Relaxed surfaces of CaBiO3 (P21/c)

Miller indices refer to the conventional cell with roughly a = 5.8 Å, b = 6.0 Å, c = 10.1 Å, beta = 124.6°. A slab's termination, or an adsorbate's site, needn't be the most stable one. Unless it was free, the lattice is the bulk crystal's, which may come from another functional.

A (010) slab (8 Bi, 8 Ca and 24 O atoms), relaxed in r2SCAN with the first 20 atoms held:
40
Lattice="5.7438 0 0 -0.0483 8.3169 0 0 0 26.5536" pbc="T T F"
O 2.023 4.006 6.665
O 2.28 0.206 6.792
O 5.331 2.203 7.151
Bi 0.329 0.067 7.419
Ca 2.906 6.311 7.359
Ca 3.114 2.169 7.637
Bi 0.26 4.111 7.627
O 0.719 6.168 7.938
O 4.136 4.567 8.387
O 3.919 7.514 8.977
O 1.012 0.42 9.44
O 0.93 3.638 9.504
O 3.619 1.955 10.106
Ca 5.613 6.285 10.183
Bi 2.872 0 10.523
Bi 2.848 4.158 10.523
Ca 0.082 2.032 10.863
O 2.077 6.362 10.94
O 4.55 7.814 11.609
O 4.708 4.814 11.779
O 1.741 0.727 12.134
O 1.722 3.769 12.347
O 4.91 2.145 12.971
Ca 2.745 6.012 13.198
Bi 5.617 0.008 13.439
Bi 5.65 4.098 13.538
Ca 2.745 2.157 13.767
O 0.546 6.032 14.1
O 3.567 7.847 14.342
O 3.748 4.391 14.546
O 0.993 3.126 14.975
O 3.659 1.901 15.972
O 1.21 0.258 16.059
Bi 3.106 8.19 16.324
Ca 0.25 6.321 16.517
Bi 3.168 4.107 16.609
Ca 0.031 2.079 16.737
O 2.521 6.211 16.707
O 5.123 4.294 17.207
O 4.744 8.082 17.451

A (010) slab with CO added as an adsorbate (16 Bi, 1 C, 16 Ca and 49 O atoms), relaxed in r2SCAN with the first 40 atoms held:
82
Lattice="5.6956 8.3169 0 -5.7921 8.3169 0 0 0 26.5536" pbc="T T F"
O 2.023 4.006 6.665
O 1.975 12.323 6.665
O -3.512 8.523 6.792
O 2.232 8.523 6.792
O -0.412 2.203 7.151
O -0.461 10.52 7.151
Ca -2.838 6.311 7.359
Ca 2.906 6.311 7.359
Bi -5.463 8.384 7.419
Bi 0.28 8.384 7.419
Bi 0.26 4.111 7.627
Ca -2.678 10.486 7.637
Ca 3.065 10.486 7.637
Bi 0.212 12.428 7.627
O 0.719 6.168 7.938
O 0.671 14.485 7.938
O -1.608 4.567 8.387
O -1.657 12.884 8.387
O -1.825 7.514 8.977
O 3.919 7.514 8.977
O -4.78 8.737 9.44
O 0.964 8.737 9.44
O 0.93 3.638 9.504
O 0.882 11.955 9.504
O -2.173 10.272 10.106
O 3.57 10.272 10.106
Ca -0.131 6.285 10.183
Ca -0.179 14.602 10.183
Bi -2.896 4.158 10.523
Bi 2.848 4.158 10.523
Bi -2.92 8.317 10.523
Bi 2.824 8.317 10.523
Ca 0.082 2.032 10.863
O -3.667 6.362 10.94
O 2.077 6.362 10.94
Ca 0.034 10.349 10.863
O -1.194 7.814 11.609
O 4.55 7.814 11.609
O -1.036 4.814 11.779
O -1.084 13.131 11.779
O -4.039 9.077 12.101
O 1.678 9.014 12.172
O 1.739 3.747 12.316
O 1.716 12.06 12.382
O -0.908 2.169 12.928
O -0.73 10.479 13.128
Ca -2.915 6.043 13.175
Ca 2.771 6.016 13.245
Bi -0.112 8.256 13.441
Bi -0.095 4.06 13.486
Bi 5.542 8.349 13.481
Bi -0.085 12.49 13.492
Ca -2.976 10.459 13.723
Ca 2.651 10.437 13.911
O 0.539 6.04 13.995
O 0.552 14.459 13.962
O -2.322 7.96 14.326
O 3.645 7.81 14.409
O -1.865 4.464 14.613
O -1.964 12.702 14.579
O 1.109 3.18 14.865
O 0.992 11.904 15.15
O 1.448 9.086 15.638
O 4.127 10.266 15.886
O -2.644 10.16 16.18
Bi -2.741 8.079 16.343
Ca 0.519 14.076 16.311
Ca 0.131 6.23 16.373
Bi 3.172 8.279 16.409
O 2.338 6.241 16.544
O -4.814 8.172 16.543
Ca -0.202 10.395 16.511
Bi -2.731 12.557 16.625
Ca 0.524 2.159 16.7
Bi -2.278 3.87 16.664
O -2.939 6.057 16.73
O -0.862 8.167 17.097
O -0.361 4.234 17.284
O -0.791 12.553 17.313
O 0.228 0.979 19.095
C -5.547 8.129 19.058
O 0.133 15.29 19.124

A (010) slab (16 Bi, 16 Ca and 48 O atoms), relaxed in r2SCAN with the first 40 atoms held:
80
Lattice="5.6956 8.3169 0 -5.7921 8.3169 0 0 0 26.5536" pbc="T T F"
O 2.023 4.006 6.665
O 1.975 12.323 6.665
O -3.512 8.523 6.792
O 2.232 8.523 6.792
O -0.412 2.203 7.151
O -0.461 10.52 7.151
Ca -2.838 6.311 7.359
Ca 2.906 6.311 7.359
Bi -5.463 8.384 7.419
Bi 0.28 8.384 7.419
Bi 0.26 4.111 7.627
Ca -2.678 10.486 7.637
Ca 3.065 10.486 7.637
Bi 0.212 12.428 7.627
O 0.719 6.168 7.938
O 0.671 14.485 7.938
O -1.608 4.567 8.387
O -1.657 12.884 8.387
O -1.825 7.514 8.977
O 3.919 7.514 8.977
O -4.78 8.737 9.44
O 0.964 8.737 9.44
O 0.93 3.638 9.504
O 0.882 11.955 9.504
O -2.173 10.272 10.106
O 3.57 10.272 10.106
Ca -0.131 6.285 10.183
Ca -0.179 14.602 10.183
Bi -2.896 4.158 10.523
Bi 2.848 4.158 10.523
Bi -2.92 8.317 10.523
Bi 2.824 8.317 10.523
Ca 0.082 2.032 10.863
O -3.667 6.362 10.94
O 2.077 6.362 10.94
Ca 0.034 10.349 10.863
O -1.194 7.814 11.609
O 4.55 7.814 11.609
O -1.036 4.814 11.779
O -1.084 13.131 11.779
O 1.681 9.041 12.136
O -4.072 9.071 12.115
O 1.733 3.803 12.357
O 1.691 12.057 12.351
O -0.98 10.447 12.911
O -0.691 2.156 13.052
Ca -3.038 5.962 13.176
Ca 2.835 6.089 13.231
Bi 5.618 8.333 13.448
Bi -0.211 8.356 13.434
Bi -0.042 4.194 13.54
Bi -0.141 12.323 13.537
Ca 2.794 10.445 13.76
Ca -3.123 10.481 13.794
O 0.605 6.144 14.084
O -2.241 7.838 14.196
O 0.514 14.217 14.168
O 3.509 8.071 14.401
O -2.009 12.661 14.542
O -1.958 4.443 14.552
O 0.909 11.159 14.895
O 1.075 3.381 15.045
O -4.579 8.749 15.533
O -2.213 10.212 16.036
O 3.753 10.337 16.019
Bi -2.72 8.154 16.158
Bi 3.334 8.314 16.48
Ca 0.097 14.534 16.514
Bi -2.478 4.168 16.625
Ca 0.533 6.336 16.568
O 2.911 6.252 16.564
Bi -2.557 12.401 16.61
Ca 0.191 2.164 16.714
O -3.366 6.287 16.763
Ca -0.001 10.267 16.758
O -0.914 8 16.989
O 1.478 8.596 17.084
O -0.544 4.4 17.246
O -0.591 12.485 17.202
O 5.053 8.198 17.49
